Relaxed structures from a DFT study of As on Ga's site at the Ga core of the 30° Shockley partial in GaAs (F-43m)

They can include metastable forms and reference structures, such as a clean host or a free molecule. Learned potentials proposed many of the starting structures, and made any amorphous part.

The defect in the perfect supercell (As289Ga287, charge -1), relaxed in r2SCAN:
576
Lattice="20.8284 -19.6372 0 20.8284 19.6372 0 0 0 16.0337" pbc="T T T"
As 20.828 -17.182 0
Ga 23.142 -16.365 0.001
As 16.2 -13.906 0.001
As 23.14 -13.911 0.001
Ga 18.514 -13.089 0.001
Ga 25.453 -13.094 0.002
As 11.571 -10.635 0
As 18.513 -10.636 0
As 25.452 -10.639 0.001
Ga 13.885 -9.818 0.001
Ga 20.827 -9.818 0.001
Ga 27.765 -9.821 0.002
As 13.885 -7.364 0
As 20.825 -7.365 0
As 27.741 -7.366 0.013
Ga 9.258 -6.544 0
Ga 16.198 -6.546 0.001
Ga 23.138 -6.546 0.001
Ga 30.046 -6.544 0.022
As 9.258 -4.091 0
As 16.2 -4.092 0
As 23.142 -4.092 0
As 30.082 -4.089 0
As 37.03 -4.088 0.001
Ga 4.629 -3.272 0
Ga 11.571 -3.273 0
Ga 18.514 -3.274 0
Ga 25.455 -3.272 0.001
Ga 32.385 -3.238 0.022
As 4.629 -0.818 0
As 11.572 -0.819 0
As 18.515 -0.821 -0.001
As 25.457 -0.818 0
As 32.392 -0.79 0.012
As 39.345 -0.816 0
Ga 0.001 0.001 0.001
Ga 6.943 -0.001 0.001
Ga 13.886 -0.001 0
Ga 20.828 -0.001 0
Ga 27.77 0.002 0.001
Ga 34.714 0.007 0.002
As 6.942 2.453 0
As 13.887 2.452 -0.001
As 20.829 2.453 -0.001
As 27.771 2.456 0
As 34.714 2.461 0.001
Ga 9.257 3.27 0.001
Ga 16.201 3.268 -0.001
Ga 23.142 3.273 0
Ga 30.084 3.278 0.001
Ga 37.029 3.278 0.002
As 9.255 5.723 0
As 16.202 5.722 -0.001
As 23.143 5.727 -0.001
As 30.084 5.732 0
Ga 11.57 6.541 0.001
Ga 18.515 6.543 0
Ga 25.457 6.547 0
Ga 32.399 6.548 0.001
As 11.569 8.996 0
As 18.517 8.998 -0.001
As 25.458 9.001 -0.001
Ga 13.894 9.784 0.01
Ga 20.831 9.819 0
Ga 27.771 9.821 0
As 20.834 12.273 0
As 27.773 12.275 -0.001
Ga 16.237 13.095 0.011
Ga 23.147 13.092 0
As 23.144 15.546 0
Ga 18.517 16.367 0.001
As 13.954 12.225 0.104
Ga 19.671 -16.364 2.005
As 19.67 -13.91 2.005
As 26.613 -13.911 2.004
Ga 15.042 -13.089 2.005
Ga 21.983 -13.092 2.006
As 15.042 -10.635 2.005
As 21.982 -10.638 2.005
As 28.926 -10.638 2.004
Ga 10.414 -9.817 2.005
Ga 17.355 -9.818 2.005
Ga 24.295 -9.82 2.006
As 10.415 -7.363 2.003
As 17.355 -7.364 2.004
As 24.284 -7.366 2.01
As 31.239 -7.366 2.003
Ga 12.728 -6.545 2.004
Ga 19.669 -6.546 2.005
Ga 26.592 -6.546 2.015
Ga 33.551 -6.542 2.03
As 5.787 -4.09 2.004
As 12.729 -4.091 2.004
As 19.671 -4.093 2.004
As 26.61 -4.091 2.006
As 33.558 -4.088 2.003
Ga 8.101 -3.273 2.005
Ga 15.043 -3.273 2.005
Ga 21.984 -3.273 2.005
Ga 28.924 -3.27 2.006
Ga 35.873 -3.269 2.007
As 1.159 -0.817 2.005
As 8.101 -0.819 2.004
As 15.043 -0.82 2.004
As 21.985 -0.819 2.003
As 28.927 -0.815 2.006
As 35.871 -0.816 2.004
Ga 3.472 0.001 2.005
Ga 10.415 -0.002 2.005
Ga 17.358 -0.003 2.004
Ga 24.299 0 2.004
Ga 31.235 0.02 2.015
Ga 38.186 0.002 2.005
As 3.472 2.455 2.004
As 10.415 2.452 2.005
As 17.359 2.451 2.003
As 24.3 2.455 2.003
As 31.238 2.47 2.01
As 38.185 2.456 2.005
Ga 5.785 3.272 2.005
Ga 12.729 3.27 2.005
Ga 19.672 3.271 2.004
Ga 26.613 3.274 2.005
Ga 33.556 3.278 2.006
As 12.729 5.723 2.004
As 19.673 5.726 2.003
As 26.614 5.728 2.003
As 33.556 5.731 2.005
Ga 8.099 6.544 2.005
Ga 15.049 6.529 2.011
Ga 21.986 6.545 2.004
Ga 28.927 6.549 2.005
As 15.051 8.979 2.013
As 21.988 9 2.003
As 28.928 9.003 2.003
Ga 10.412 9.816 2.006
Ga 17.36 9.816 2.004
Ga 24.301 9.82 2.004
As 17.379 12.272 2.014
As 24.303 12.274 2.004
Ga 19.689 13.092 2.012
Ga 26.616 13.093 2.004
As 19.675 15.547 2.005
Ga 21.988 16.366 2.005
As 20.828 -17.182 4.008
Ga 23.142 -16.364 4.009
As 16.198 -13.909 4.009
As 23.142 -13.91 4.009
Ga 18.512 -13.091 4.009
Ga 25.456 -13.091 4.009
As 11.571 -10.634 4.008
As 18.512 -10.638 4.009
As 25.456 -10.637 4.009
Ga 13.884 -9.817 4.009
Ga 20.825 -9.819 4.01
Ga 27.769 -9.818 4.01
As 13.884 -7.363 4.008
As 20.821 -7.365 4.011
As 27.767 -7.364 4.009
Ga 9.259 -6.544 4.008
Ga 16.197 -6.545 4.008
Ga 23.132 -6.546 4.014
Ga 30.082 -6.545 4.009
As 9.258 -4.09 4.008
As 16.2 -4.092 4.008
As 23.14 -4.091 4.009
As 30.085 -4.091 4.008
As 37.03 -4.091 4.008
Ga 4.63 -3.271 4.009
Ga 11.572 -3.273 4.009
Ga 18.514 -3.275 4.008
Ga 25.454 -3.271 4.01
Ga 32.398 -3.27 4.009
As 4.63 -0.817 4.008
As 11.572 -0.819 4.008
As 18.516 -0.822 4.007
As 25.455 -0.817 4.009
As 32.398 -0.815 4.009
As 39.343 -0.818 4.008
Ga 0.001 0.001 4.009
Ga 6.944 0.001 4.009
Ga 13.886 -0.002 4.009
Ga 20.828 -0.001 4.008
Ga 27.768 0.002 4.01
Ga 34.712 0.002 4.01
As 6.943 2.455 4.008
As 13.887 2.452 4.008
As 20.83 2.453 4.007
As 27.77 2.457 4.009
As 34.713 2.456 4.009
Ga 9.257 3.272 4.009
Ga 16.203 3.263 4.011
Ga 23.143 3.273 4.008
Ga 30.081 3.283 4.013
Ga 37.027 3.274 4.009
As 9.257 5.727 4.008
As 16.206 5.715 4.013
As 23.144 5.727 4.007
As 30.083 5.735 4.011
Ga 11.572 6.544 4.008
Ga 18.517 6.543 4.009
Ga 25.457 6.547 4.008
Ga 32.398 6.549 4.01
As 11.572 8.999 4.008
As 18.518 8.998 4.008
As 25.459 9.001 4.007
Ga 13.887 9.815 4.008
Ga 20.832 9.818 4.009
Ga 27.772 9.822 4.008
As 13.889 12.271 4.017
As 20.841 12.272 4.013
As 27.775 12.275 4.007
Ga 16.203 13.092 4.008
Ga 23.152 13.092 4.011
As 23.145 15.547 4.008
Ga 18.516 16.365 4.009
Ga 19.67 -16.364 6.013
As 19.67 -13.91 6.013
As 26.614 -13.91 6.013
Ga 15.041 -13.091 6.013
Ga 21.984 -13.092 6.013
As 15.041 -10.637 6.013
As 21.984 -10.638 6.013
As 28.928 -10.637 6.013
Ga 10.414 -9.816 6.013
Ga 17.354 -9.819 6.013
Ga 24.297 -9.818 6.013
As 10.415 -7.362 6.013
As 17.352 -7.365 6.013
As 24.296 -7.364 6.013
As 31.241 -7.363 6.012
Ga 12.728 -6.545 6.013
Ga 19.663 -6.546 6.014
Ga 26.611 -6.546 6.013
Ga 33.557 -6.546 6.012
As 5.788 -4.09 6.012
As 12.729 -4.091 6.012
As 19.67 -4.093 6.013
As 26.613 -4.091 6.012
As 33.556 -4.09 6.012
Ga 8.101 -3.272 6.013
Ga 15.042 -3.274 6.013
Ga 21.983 -3.272 6.013
Ga 28.926 -3.271 6.013
Ga 35.87 -3.272 6.013
As 1.159 -0.818 6.013
As 8.101 -0.818 6.012
As 15.044 -0.821 6.012
As 21.984 -0.819 6.013
As 28.927 -0.817 6.012
As 35.87 -0.817 6.013
Ga 3.472 0.001 6.013
Ga 10.415 0 6.013
Ga 17.359 -0.007 6.012
Ga 24.297 0.001 6.013
Ga 31.241 0.003 6.013
Ga 38.185 0 6.013
As 17.362 2.444 6.011
As 3.472 2.455 6.013
As 10.415 2.454 6.012
As 24.299 2.456 6.012
As 31.241 2.458 6.013
As 38.184 2.455 6.013
Ga 5.786 3.273 6.013
Ga 12.73 3.271 6.013
Ga 19.673 3.27 6.012
Ga 26.612 3.275 6.013
Ga 33.555 3.275 6.013
As 12.73 5.726 6.012
As 19.675 5.724 6.011
As 26.614 5.729 6.012
As 33.555 5.729 6.013
Ga 8.1 6.546 6.013
Ga 15.045 6.541 6.012
Ga 21.988 6.544 6.012
Ga 28.925 6.554 6.013
As 15.045 8.996 6.01
As 21.99 8.998 6.011
As 28.927 9.006 6.013
Ga 10.413 9.819 6.013
Ga 17.359 9.817 6.011
Ga 24.303 9.819 6.012
As 17.362 12.272 6.011
As 24.311 12.273 6.012
Ga 19.677 13.092 6.013
Ga 26.621 13.094 6.013
As 19.674 15.546 6.012
Ga 21.988 16.365 6.013
As 20.828 -17.183 8.017
Ga 23.142 -16.364 8.017
As 16.199 -13.909 8.017
As 23.142 -13.91 8.017
Ga 18.512 -13.092 8.017
Ga 25.456 -13.091 8.017
As 11.57 -10.635 8.017
As 18.512 -10.638 8.017
As 25.455 -10.637 8.017
Ga 13.884 -9.817 8.017
Ga 20.825 -9.819 8.017
Ga 27.769 -9.818 8.017
As 13.884 -7.364 8.017
As 20.821 -7.365 8.015
As 27.767 -7.364 8.017
Ga 9.259 -6.544 8.018
Ga 16.197 -6.546 8.018
Ga 23.133 -6.546 8.013
Ga 30.081 -6.545 8.016
As 9.258 -4.091 8.017
As 16.199 -4.092 8.017
As 23.141 -4.092 8.016
As 30.084 -4.091 8.017
As 37.03 -4.091 8.015
Ga 4.631 -3.271 8.017
Ga 11.572 -3.273 8.017
Ga 18.514 -3.275 8.018
Ga 25.455 -3.271 8.016
Ga 32.398 -3.269 8.016
As 4.63 -0.818 8.016
As 11.572 -0.819 8.016
As 18.515 -0.822 8.018
As 25.455 -0.817 8.016
As 32.397 -0.814 8.017
As 39.343 -0.818 8.017
Ga 0 0 8.017
Ga 6.944 0.001 8.017
Ga 13.886 -0.002 8.017
Ga 20.828 -0.001 8.018
Ga 27.769 0.002 8.017
Ga 34.712 0.002 8.017
As 6.944 2.455 8.017
As 13.887 2.452 8.016
As 20.829 2.453 8.017
As 27.77 2.457 8.016
As 34.713 2.456 8.017
Ga 9.258 3.272 8.017
Ga 16.204 3.262 8.013
Ga 23.142 3.273 8.018
Ga 30.081 3.282 8.014
Ga 37.027 3.274 8.018
As 9.258 5.727 8.016
As 16.207 5.714 8.009
As 23.144 5.727 8.017
As 30.083 5.735 8.015
Ga 11.572 6.544 8.017
Ga 18.517 6.542 8.015
Ga 25.457 6.547 8.017
Ga 32.398 6.549 8.017
As 11.572 8.999 8.015
As 18.519 8.997 8.013
As 25.458 9.001 8.017
Ga 13.887 9.815 8.014
Ga 20.833 9.818 8.015
Ga 27.771 9.822 8.018
As 13.889 12.271 8.005
As 20.843 12.272 8.009
As 27.774 12.276 8.018
Ga 16.203 13.091 8.014
Ga 23.154 13.092 8.013
As 23.146 15.547 8.016
Ga 18.516 16.365 8.017
Ga 19.671 -16.364 10.022
As 19.67 -13.91 10.021
As 26.613 -13.91 10.021
Ga 15.042 -13.089 10.021
Ga 21.983 -13.092 10.021
As 15.041 -10.635 10.021
As 21.982 -10.639 10.021
As 28.926 -10.638 10.021
Ga 10.414 -9.817 10.022
Ga 17.355 -9.818 10.021
Ga 24.295 -9.82 10.021
As 10.415 -7.363 10.022
As 17.355 -7.364 10.021
As 24.284 -7.366 10.016
As 31.241 -7.365 10.021
Ga 12.728 -6.545 10.022
Ga 19.668 -6.547 10.021
Ga 26.593 -6.546 10.014
Ga 33.555 -6.545 9.997
As 5.787 -4.09 10.021
As 12.729 -4.091 10.021
As 19.671 -4.093 10.021
As 26.611 -4.091 10.02
As 33.557 -4.09 10.02
Ga 8.101 -3.272 10.021
Ga 15.042 -3.273 10.022
Ga 21.984 -3.273 10.021
Ga 28.925 -3.27 10.02
Ga 35.872 -3.27 10.019
As 1.159 -0.818 10.02
As 8.101 -0.819 10.021
As 15.043 -0.82 10.021
As 21.985 -0.819 10.021
As 28.927 -0.815 10.02
As 35.871 -0.816 10.021
Ga 3.472 0.001 10.021
Ga 10.415 -0.001 10.021
Ga 17.358 -0.003 10.022
Ga 24.299 0 10.021
Ga 31.236 0.019 10.014
Ga 38.186 0.001 10.022
As 3.472 2.455 10.021
As 10.415 2.452 10.02
As 17.359 2.451 10.02
As 24.3 2.454 10.021
As 31.238 2.469 10.017
As 38.185 2.455 10.021
Ga 5.786 3.273 10.021
Ga 12.729 3.27 10.02
Ga 19.672 3.271 10.021
Ga 26.613 3.274 10.021
Ga 33.555 3.278 10.02
As 12.73 5.723 10.02
As 19.673 5.725 10.02
As 26.614 5.729 10.021
As 33.556 5.731 10.02
Ga 8.099 6.544 10.021
Ga 15.05 6.527 10.011
Ga 21.986 6.545 10.021
Ga 28.927 6.549 10.021
As 15.053 8.977 10.005
As 21.988 9 10.02
As 28.928 9.003 10.021
Ga 10.412 9.816 10.019
Ga 17.362 9.815 10.017
Ga 24.301 9.819 10.021
As 17.382 12.271 10.005
As 24.304 12.274 10.021
Ga 19.69 13.091 10.011
Ga 26.616 13.093 10.022
As 19.675 15.546 10.019
Ga 21.988 16.366 10.021
As 13.959 12.222 11.918
As 20.829 -17.182 12.025
Ga 23.142 -16.365 12.025
As 16.199 -13.907 12.025
As 23.14 -13.911 12.025
Ga 18.513 -13.09 12.025
Ga 25.454 -13.094 12.025
As 11.571 -10.635 12.025
As 18.512 -10.636 12.025
As 25.452 -10.639 12.024
Ga 13.885 -9.817 12.026
Ga 20.826 -9.819 12.026
Ga 27.766 -9.821 12.025
As 13.885 -7.364 12.025
As 20.824 -7.365 12.025
As 27.745 -7.365 12.014
Ga 9.258 -6.544 12.026
Ga 16.198 -6.546 12.026
Ga 23.136 -6.546 12.025
Ga 30.052 -6.545 12.007
As 9.258 -4.091 12.025
As 16.2 -4.092 12.025
As 23.141 -4.092 12.025
As 30.083 -4.09 12.024
As 37.031 -4.089 12.022
Ga 4.629 -3.272 12.025
Ga 11.571 -3.273 12.026
Ga 18.514 -3.274 12.026
Ga 25.455 -3.272 12.025
Ga 32.388 -3.243 12.007
As 4.628 -0.819 12.025
As 11.572 -0.819 12.025
As 18.515 -0.821 12.025
As 25.456 -0.818 12.025
As 32.392 -0.794 12.015
As 39.345 -0.816 12.025
Ga 0.002 0.001 12.025
Ga 6.943 -0.001 12.025
Ga 13.886 -0.001 12.026
Ga 20.828 -0.001 12.026
Ga 27.77 0.002 12.025
Ga 34.714 0.006 12.024
As 6.942 2.453 12.025
As 13.886 2.452 12.024
As 20.829 2.453 12.025
As 27.771 2.456 12.025
As 34.714 2.46 12.024
Ga 9.257 3.27 12.025
Ga 16.201 3.268 12.025
Ga 23.143 3.273 12.026
Ga 30.083 3.279 12.026
Ga 37.028 3.277 12.025
As 9.255 5.723 12.025
As 16.202 5.721 12.023
As 23.144 5.727 12.025
As 30.084 5.732 12.025
Ga 11.57 6.541 12.025
Ga 18.515 6.543 12.024
Ga 25.457 6.547 12.026
Ga 32.398 6.548 12.026
As 11.57 8.997 12.023
As 18.517 8.998 12.022
As 25.458 9.001 12.025
Ga 13.896 9.782 12.008
Ga 20.831 9.819 12.024
Ga 27.771 9.821 12.026
As 20.834 12.273 12.024
As 27.773 12.275 12.025
Ga 16.238 13.093 12.008
Ga 23.146 13.092 12.025
As 23.144 15.546 12.025
Ga 18.518 16.367 12.025
Ga 19.676 -16.356 14.03
As 19.673 -13.904 14.03
As 26.603 -13.922 14.03
Ga 15.042 -13.09 14.03
Ga 21.986 -13.089 14.03
As 28.908 -10.661 14.029
As 15.042 -10.636 14.029
As 21.984 -10.635 14.029
Ga 10.414 -9.817 14.03
Ga 17.355 -9.818 14.03
Ga 24.297 -9.818 14.03
As 10.415 -7.363 14.029
As 17.355 -7.364 14.03
As 24.294 -7.364 14.029
As 31.092 -7.421 14.033
Ga 12.728 -6.545 14.03
Ga 19.668 -6.546 14.03
Ga 26.607 -6.546 14.03
As 33.548 -6.541 14.032
As 5.786 -4.09 14.029
As 12.729 -4.091 14.029
As 19.671 -4.093 14.029
As 26.612 -4.091 14.029
As 33.56 -3.936 14.033
Ga 8.1 -3.272 14.03
Ga 15.043 -3.274 14.03
Ga 21.985 -3.273 14.03
Ga 28.925 -3.27 14.029
Ga 35.899 -3.239 14.029
As 1.156 -0.82 14.03
As 8.1 -0.818 14.029
As 15.043 -0.82 14.029
As 21.986 -0.819 14.029
As 28.928 -0.816 14.029
As 35.886 -0.792 14.029
Ga 3.47 -0.003 14.03
Ga 10.414 -0.001 14.03
Ga 17.358 -0.003 14.03
Ga 24.299 0 14.03
Ga 31.24 0.007 14.03
Ga 38.197 0.019 14.03
As 3.467 2.45 14.03
As 10.414 2.453 14.029
As 17.358 2.45 14.028
As 24.3 2.455 14.029
As 31.241 2.461 14.029
As 38.192 2.469 14.03
Ga 5.78 3.264 14.03
Ga 12.729 3.27 14.03
Ga 19.672 3.271 14.029
Ga 26.613 3.274 14.03
Ga 33.556 3.276 14.03
As 12.729 5.725 14.029
As 19.672 5.726 14.028
As 26.614 5.729 14.029
As 33.556 5.73 14.029
Ga 8.085 6.527 14.03
Ga 15.045 6.539 14.029
Ga 21.986 6.545 14.029
Ga 28.927 6.55 14.03
As 15.048 8.994 14.027
As 21.987 9 14.028
As 28.928 9.003 14.029
Ga 10.39 9.781 14.029
Ga 17.361 9.814 14.028
Ga 24.301 9.819 14.029
As 17.364 12.27 14.027
As 24.303 12.274 14.029
Ga 19.677 13.091 14.029
Ga 26.616 13.093 14.03
As 19.672 15.545 14.029
Ga 21.986 16.364 14.03
